Relaxed structures from a DFT study of a Si dangling bond (backed by two Si and one O) near the interface of HfO2/SiO2 on Si(001)

They can include metastable forms and reference structures, such as a clean host or a free molecule. Learned potentials proposed many of the starting structures, and made any amorphous part.

A reaction's end (H6Hf33NO130Si122, net moment 1 μB), relaxed in HSE06:
292
Lattice="10.8885 0 0 0 10.8885 0 1.0762 -0.3654 37.9438" pbc="T T T"
O 2.863 2.72 0.152
O 8.328 8.108 0.209
Si 4.039 3.845 0.295
Si 9.47 9.262 0.272
Si 1.604 1.724 0.427
Si 2.013 7.054 0.381
Si 4.11 9.389 0.434
Si 7.208 6.972 0.505
Si 7.514 1.796 0.586
Si 9.181 3.57 0.627
Si 2.834 0.051 1.628
Si 0.25 8.146 1.55
Si 8.49 0.013 1.719
Si 5.678 2.778 1.666
Si 3.034 5.46 1.718
Si 8.312 5.384 1.807
Si 5.64 8.193 1.751
Si 0.11 2.758 1.858
Si 4.277 1.378 2.987
Si 9.791 6.793 3.002
Si 1.535 9.53 3.006
Si 1.568 4.156 3.07
Si 4.349 6.798 3.131
Si 7.041 9.57 3.053
Si 9.791 1.289 3.196
Si 6.93 4.104 3.166
Si 5.637 0.025 4.386
Si 2.933 2.741 4.38
Si 8.357 2.704 4.437
Si 0.222 5.486 4.438
Si 2.92 8.187 4.385
Si 8.411 8.165 4.372
Si 5.649 5.466 4.54
Si 0.263 10.835 4.499
Si 1.612 1.373 5.79
Si 6.989 1.362 5.78
Si 4.255 4.081 5.806
Si 9.741 4.09 5.771
Si 1.576 6.842 5.777
Si 7.064 6.837 5.806
Si 4.293 9.542 5.762
Si 9.741 9.497 5.799
Si 8.369 -0.001 7.111
Si 0.22 2.73 7.129
Si 5.643 2.727 7.132
Si 2.916 5.476 7.133
Si 5.669 8.194 7.135
Si 2.96 0.018 7.155
Si 8.402 5.447 7.156
Si 0.213 8.152 7.155
Si 4.323 1.379 8.52
Si 9.722 1.365 8.471
Si 1.567 4.118 8.486
Si 7.006 4.081 8.485
Si 4.3 6.815 8.489
Si 9.75 6.807 8.53
Si 1.58 9.521 8.483
Si 7.033 9.55 8.501
Si 11.064 -0.031 9.796
Si 8.347 2.709 9.839
Si 2.966 2.79 9.818
Si 5.661 5.449 9.838
Si 2.963 8.192 9.848
Si 5.699 0.025 9.861
Si 11.102 5.444 9.871
Si 8.375 8.179 9.861
Si 1.579 1.359 11.026
Si 4.341 4.105 11.248
Si 9.682 4.089 11.175
Si 1.59 6.829 11.194
Si 6.992 6.821 11.201
Si 4.366 9.54 11.199
Si 9.709 9.548 11.243
Si 7.031 1.36 11.279
Si 11.043 2.607 12.338
Si 2.986 0.108 12.371
Si 2.994 5.53 12.548
Si 8.338 5.463 12.531
Si 11.119 8.194 12.539
Si 5.688 2.74 12.638
Si 5.689 8.185 12.6
Si 8.335 -0.045 12.671
Si 1.558 3.981 13.55
Si 1.679 9.633 13.705
Si 4.279 1.339 13.917
Si 9.791 1.327 13.89
Si 9.7 6.86 13.878
Si 7.029 4.137 14.004
Si 4.266 6.936 14.018
Si 7.009 9.473 14.126
Si 10.904 5.123 14.792
Si 2.6 2.531 15.015
Si 0.562 0.201 15.114
Si 8.754 2.986 15.136
Si 3.308 8.822 15.154
Si 5.111 10.419 15.184
Si 5.852 5.767 15.281
Si 8.221 7.848 15.443
O 1.558 1.411 15.582
O 9.908 4.102 15.613
H 1.582 6.786 15.657
O 7.054 6.762 15.768
N 1.217 5.907 16.021
H 2.014 5.287 16.171
O 2.925 3.421 16.365
O 8.222 2.229 16.489
O 11.205 10.273 16.53
H 5.39 -0.06 16.592
O 2.472 8.643 16.622
O 5.106 5.385 16.692
H 0.785 6.111 16.923
O 8.9 8.087 16.94
Si 1.291 9.386 17.482
Si 2.569 3.366 17.945
O 6.465 3.527 17.873
Si 7.864 2.724 17.979
O 10.113 5.945 17.981
O 1.062 4.001 18.123
Si 5.313 4.633 18.095
Si 9.781 7.537 18.184
O 11.233 8.253 18.16
O 2.655 1.876 18.514
O 9.201 3.522 18.487
O 3.824 4.18 18.597
Si 10.484 4.506 18.68
O 1.972 10.251 18.667
O 7.486 1.504 18.943
O 5.933 5.55 19.277
Si 2.061 0.751 19.499
O 9.028 7.756 19.622
O 11.449 1.262 19.873
O 6.662 10.088 19.964
Si 7.533 0.557 20.238
O 10.685 4.766 20.24
O 9.124 0.261 20.444
O 2.932 0.606 20.842
Si 6.363 5.194 20.8
Si 10.39 1.034 21.048
O 7.801 4.538 21.091
Si 9.19 7.995 21.225
Hf 5.985 8.813 21.289
O 5.257 4.176 21.436
O 6.362 6.672 21.487
O 7.065 1.223 21.623
O 10.348 8.955 21.616
O 3.233 5.779 21.667
O 10.032 2.42 21.883
Hf 9.682 4.464 21.853
O 4.142 8.245 21.865
O 7.84 8.568 22.028
O 9.299 6.583 22.067
O 1.549 7.724 22.148
O 2.835 3.167 22.166
Si 3.868 4.389 22.196
O 11.047 0.29 22.329
Si 3.009 7.21 22.369
O 5.407 10.273 22.57
Hf 3.125 1.056 22.763
Hf 0.693 9.251 23.131
O 11.261 4.815 23.155
Hf 7.56 6.653 23.324
O 2.59 9.979 23.271
Hf 6.571 0.866 23.515
O 4.878 1.948 23.564
O 1.579 1.835 23.719
O 3.824 4.62 23.849
O 6.457 5.027 23.824
O 8.841 4.881 23.943
Hf 10.432 1.556 23.951
O 8.4 2.004 23.993
O 3.341 7.233 24.04
O 5.868 7.626 24.041
Hf 4.435 9.217 24.128
Hf 1.83 3.845 24.183
Hf 10.412 6.051 24.732
O 11.452 7.845 24.66
O 10.633 10.627 24.732
O 8.714 7.453 24.78
O 6.214 10.174 24.887
Hf 7.483 3.623 25.019
Hf 5.03 5.934 24.992
O 3.704 0.341 25.065
O 10.996 3.071 25.261
O 6.565 1.696 25.516
O 1.363 5.5 25.456
Hf 4.525 2.199 25.704
O 2.704 3.02 25.893
O 5.57 4.021 25.927
Hf 2.147 7.33 26.014
O 3.701 8.788 26.024
O 6.687 6.282 26.328
O 3.743 6.04 26.508
O 8.602 9.78 26.518
O 9.776 6.011 26.605
Hf 6.82 -0.23 26.752
Hf 8.293 7.594 26.785
Hf 10.521 10.441 26.794
O 1.452 0.784 26.857
O 7.974 3.768 26.91
O 1.275 9.133 26.873
Hf 3.013 10.482 26.917
O 9.923 1.468 27.048
Hf 0.93 2.721 27.17
O 4.686 0.912 27.343
O 6.498 8.841 27.562
Hf 6.503 4.934 27.903
O 9.967 7.946 28.02
O 1.937 6.915 28.067
O 7.252 1.156 28.177
O 10.377 3.928 28.201
O 2.235 3.799 28.322
Hf 8.865 2.511 28.384
O 4.903 3.697 28.472
Hf 3.373 5.481 28.498
O 8.017 6.19 28.546
Hf 9.95 5.871 28.752
O 5.211 6.414 28.845
O 2.768 9.731 28.877
O 10.617 10.339 28.869
Hf 0.826 8.522 28.98
Hf 5.589 1.895 29.207
O 0.917 1.881 29.358
O 7.294 3.481 29.412
Hf 5.763 8.353 29.396
O 5.399 10.504 29.651
O 3.723 1.523 29.896
O 11.061 6.946 30.109
Hf 2.35 2.985 30.208
O 9.262 1.88 30.267
O 2.89 5.117 30.378
O 7.372 8.231 30.38
Hf 3.604 10.383 30.53
Hf 10.888 0.496 30.586
O 9.542 4.657 30.762
O 4.412 8.502 30.899
O 0.897 9.369 30.883
O 5.851 2.503 31.246
Hf 7.925 3.253 31.407
O 1.937 0.859 31.605
O 1.062 3.697 31.669
Si 7.715 8.418 31.946
Si 10.583 4.505 31.978
O 3.511 3.399 32.062
O 7.071 4.931 32.096
Hf 11.162 7.875 32.15
O 9.174 7.855 32.191
O 9.879 0.108 32.278
O 2.403 7.223 32.26
O 7.47 9.961 32.33
Si 4.826 2.604 32.517
Hf 2.52 5.199 32.469
O 7.817 1.716 32.632
O 11.245 5.823 32.616
O 3.203 9.849 32.698
O 6.512 7.598 32.763
Si 8.413 0.258 32.935
O 4.243 1.123 32.869
Si 2.733 0.483 32.997
O 4.735 5.965 32.954
Hf 4.058 7.966 32.969
O 9.779 3.602 33.091
Si 6.383 5.95 33.108
O 5.427 3.305 33.856
O 11.18 8.719 33.938
O 1.917 0.789 34.316
O 2.445 5.224 34.424
O 7.19 5.85 34.519
O 8.268 0.078 34.555
Si 9.99 3.442 34.753
O 3.419 7.636 34.819
O 11.513 2.885 35.096
O 3.487 2.525 35.337
O 8.797 2.509 35.264
O 9.63 4.912 35.302
O 9.261 7.462 35.253
Si 5.111 2.786 35.388
Si 2.449 6.472 35.449
Si 10.752 8.141 35.376
O 6.205 1.569 35.52
Si 1.956 1.949 35.461
Si 8.484 6.063 35.492
Si 7.817 1.248 35.574
O 11.83 6.994 35.728
O 5.436 3.787 36.631
O 10.804 9.217 36.617
O 1.874 1.252 36.917
O 2.874 5.91 36.91
O 7.861 6.002 36.987
O 8.155 0.798 37.074
H 10.726 3.62 37.234
H 5.833 9.597 37.166
O 4.102 7.894 37.9

A reaction's end (H6Hf33NO130Si122, net moment 1 μB), relaxed in HSE06:
292
Lattice="10.8885 0 0 0 10.8885 0 1.0762 -0.3654 37.9438" pbc="T T T"
O 2.898 2.652 0.143
O 8.366 8.043 0.209
Si 4.059 3.792 0.287
Si 9.492 9.213 0.267
Si 1.625 1.671 0.41
Si 2.033 6.999 0.363
Si 4.141 9.329 0.417
Si 7.232 6.92 0.497
Si 7.534 1.743 0.567
Si 9.206 3.512 0.613
Si 0.277 8.09 1.537
Si 2.858 -0.012 1.606
Si 5.702 2.721 1.653
Si 3.051 5.399 1.7
Si 5.668 8.136 1.74
Si 8.508 10.846 1.702
Si 0.135 2.698 1.845
Si 8.335 5.323 1.79
Si 4.307 1.308 2.965
Si 9.823 6.725 2.982
Si 1.571 9.46 2.991
Si 7.072 9.506 3.038
Si 1.597 4.088 3.054
Si 4.381 6.725 3.104
Si 9.821 1.22 3.174
Si 6.964 4.034 3.152
Si 8.391 2.63 4.418
Si 2.963 2.666 4.357
Si 0.252 5.415 4.419
Si 2.958 8.105 4.361
Si 8.443 8.094 4.35
Si 5.668 10.843 4.367
Si 5.678 5.394 4.518
Si 0.291 10.762 4.476
Si 9.781 4.008 5.748
Si 4.334 9.451 5.734
Si 1.647 1.292 5.764
Si 7.028 1.283 5.76
Si 4.29 4.001 5.781
Si 1.619 6.758 5.756
Si 7.099 6.759 5.779
Si 9.775 9.419 5.776
Si 0.256 2.643 7.11
Si 5.679 2.646 7.104
Si 2.95 5.38 7.119
Si 8.438 5.366 7.122
Si 0.259 8.075 7.122
Si 5.712 8.11 7.119
Si 2.993 10.807 7.114
Si 8.405 10.804 7.097
Si 4.366 1.264 8.464
Si 9.767 1.273 8.459
Si 1.612 4.008 8.478
Si 7.05 3.997 8.452
Si 4.338 6.726 8.462
Si 9.805 6.717 8.481
Si 1.615 9.44 8.463
Si 7.085 9.456 8.493
Si 5.731 -0.066 9.84
Si 3.006 2.629 9.788
Si 8.386 2.622 9.816
Si 5.706 5.36 9.808
Si 11.137 5.355 9.841
Si 2.99 8.096 9.825
Si 8.465 8.089 9.838
Si 11.11 10.769 9.806
Si 1.625 1.24 11.075
Si 7.073 6.729 11.145
Si 4.394 3.953 11.163
Si 9.723 4.001 11.152
Si 1.617 6.732 11.172
Si 4.379 9.457 11.173
Si 7.074 1.263 11.252
Si 9.795 9.437 11.268
Si 11.096 2.549 12.363
Si 3.003 5.329 12.429
Si 2.998 -0.053 12.47
Si 8.38 5.378 12.536
Si 5.767 8.107 12.524
Si 5.739 2.64 12.623
Si 11.191 8.07 12.615
Si 8.377 10.755 12.659
Si 1.564 3.939 13.612
Si 4.412 6.654 13.712
Si 9.832 1.246 13.874
Si 4.33 1.261 13.919
Si 9.739 6.735 13.912
Si 1.774 9.425 13.891
Si 7.093 4.019 14.002
Si 7.015 9.402 14.102
Si 2.641 2.455 15.023
Si 11.039 5.148 14.98
Si 0.567 0.117 15.155
Si 8.839 2.914 15.175
Si 5.873 5.655 15.229
Si 5.203 10.422 15.263
Si 8.221 7.776 15.418
O 1.61 1.308 15.553
O 9.975 4.025 15.627
Si 3.333 8.922 15.617
O 7.03 6.703 15.697
N 1.277 5.999 15.94
H 3.878 7.569 15.875
H 2.175 5.579 16.119
O 2.985 3.305 16.371
O 8.264 2.175 16.517
H 5.659 0.052 16.585
O 5.074 5.368 16.63
O 11.035 10.376 16.619
H 1.022 6.625 16.686
O 8.832 8.051 16.93
O 2.495 9.206 17.01
Si 1.086 9.588 17.692
O 6.518 3.603 17.784
Si 2.571 3.361 17.932
Si 7.878 2.748 17.979
O 10.038 5.938 17.991
O 1.076 3.995 18.127
Si 5.315 4.645 18.052
Si 9.72 7.516 18.183
O 11.149 8.275 18.16
O 2.627 1.872 18.539
O 9.224 3.508 18.498
O 3.843 4.166 18.571
Si 10.503 4.52 18.66
O 7.389 1.594 18.976
O 1.481 10.416 19.008
O 5.913 5.572 19.243
Si 1.945 0.932 19.647
O 8.968 7.781 19.622
O 6.677 10.148 19.981
O 11.45 1.672 20.075
O 10.684 4.791 20.229
Si 7.526 0.631 20.253
O 9.143 0.417 20.384
Si 6.329 5.258 20.78
O 2.895 0.709 20.92
Si 10.332 1.205 21.114
O 7.774 4.627 21.093
Si 9.153 8.059 21.216
Hf 5.958 8.882 21.294
O 5.221 4.249 21.433
O 6.317 6.742 21.46
O 10.303 9.034 21.59
O 7.084 1.252 21.668
O 3.198 5.85 21.67
Hf 9.668 4.564 21.84
O 4.108 8.319 21.889
O 9.917 2.525 22.013
O 7.805 8.622 22.036
O 9.281 6.66 22.08
O 1.509 7.801 22.14
O 2.805 3.241 22.21
Si 3.839 4.464 22.208
O 10.952 0.375 22.357
Si 2.965 7.28 22.37
O 5.371 10.341 22.58
Hf 3.095 1.13 22.837
Hf 11.528 9.325 23.121
O 11.239 4.905 23.159
Hf 7.525 6.705 23.312
O 2.536 10.043 23.293
Hf 6.536 0.917 23.55
O 4.864 2.031 23.6
O 1.52 1.905 23.739
O 6.422 5.086 23.823
O 3.792 4.704 23.858
O 8.806 4.936 23.947
Hf 10.375 1.621 24.006
O 3.295 7.3 24.042
O 5.834 7.679 24.035
O 8.345 2.041 24.059
Hf 4.394 9.267 24.115
Hf 1.797 3.916 24.186
O 11.411 7.905 24.65
O 10.597 -0.221 24.745
Hf 10.376 6.111 24.732
O 8.668 7.5 24.783
O 6.174 10.217 24.898
Hf 7.449 3.682 25.022
Hf 5.003 5.997 24.996
O 3.668 0.417 25.064
O 10.958 3.16 25.279
O 1.329 5.566 25.466
O 6.521 1.736 25.563
Hf 4.501 2.26 25.742
O 2.672 3.08 25.895
O 5.542 4.082 25.931
Hf 2.112 7.391 26.001
O 3.671 8.849 26.02
O 6.659 6.323 26.336
O 3.711 6.101 26.507
O 8.564 9.821 26.527
O 9.74 6.058 26.61
Hf 6.776 -0.195 26.764
Hf 8.256 7.636 26.788
Hf 10.484 10.478 26.794
O 1.417 0.832 26.852
O 7.946 3.808 26.915
O 1.24 9.177 26.875
Hf 2.978 10.53 26.916
O 9.891 1.511 27.028
Hf 0.902 2.77 27.165
O 4.654 0.932 27.358
O 6.469 8.864 27.564
Hf 6.471 4.964 27.903
O 9.932 7.988 28.029
O 1.907 6.962 28.067
O 7.232 1.179 28.192
O 10.348 3.964 28.206
O 2.208 3.842 28.319
Hf 8.837 2.544 28.379
O 4.879 3.701 28.452
Hf 3.331 5.531 28.485
O 7.983 6.221 28.553
Hf 9.915 5.907 28.748
O 5.179 6.434 28.845
O 2.735 9.769 28.872
O 10.591 10.38 28.871
Hf 11.682 8.557 28.977
Hf 5.57 1.919 29.21
O 0.901 1.917 29.356
O 7.268 3.509 29.414
Hf 5.743 8.369 29.396
O 5.378 10.516 29.65
O 3.705 1.543 29.902
O 11.034 6.974 30.108
Hf 2.341 3.015 30.196
O 9.244 1.911 30.263
O 2.88 5.144 30.373
O 7.351 8.239 30.382
Hf 3.583 10.4 30.524
Hf 10.872 0.529 30.582
O 9.519 4.676 30.772
O 4.387 8.513 30.895
O 0.876 9.392 30.883
O 5.837 2.518 31.246
Hf 7.909 3.271 31.402
O 1.921 0.873 31.604
O 1.051 3.718 31.658
Si 7.695 8.437 31.945
Si 10.569 4.519 31.977
O 3.5 3.419 32.057
O 7.057 4.949 32.095
Hf 11.144 7.891 32.14
O 9.156 7.88 32.199
O 9.863 0.126 32.268
O 2.385 7.241 32.26
O 7.447 9.983 32.312
Si 4.81 2.619 32.513
Hf 2.503 5.216 32.454
O 7.803 1.735 32.635
O 11.228 5.839 32.615
O 3.191 9.862 32.696
O 6.497 7.618 32.77
Si 8.396 0.273 32.92
O 4.225 1.14 32.869
Si 2.719 0.494 32.99
O 4.723 5.981 32.95
Hf 4.042 7.979 32.965
O 9.782 3.6 33.092
Si 6.37 5.968 33.105
O 5.417 3.31 33.856
O 11.175 8.716 33.941
O 1.904 0.787 34.312
O 2.437 5.215 34.41
O 8.263 0.072 34.538
O 7.181 5.856 34.515
Si 9.99 3.434 34.749
O 3.409 7.631 34.819
O 11.513 2.881 35.103
O 3.485 2.518 35.342
O 8.801 2.498 35.269
O 9.626 4.903 35.3
O 9.258 7.452 35.257
Si 5.11 2.775 35.38
Si 2.445 6.458 35.437
Si 10.752 8.126 35.37
O 6.205 1.559 35.511
Si 1.955 1.942 35.458
Si 8.479 6.053 35.484
Si 7.817 1.236 35.562
O 11.827 6.977 35.728
O 5.444 3.764 36.632
O 10.81 9.194 36.62
O 1.882 1.226 36.909
O 2.874 5.873 36.891
O 7.861 5.974 36.98
O 8.157 0.763 37.057
H 10.755 3.569 37.225
H 5.866 9.533 37.15
O 4.137 7.829 37.891
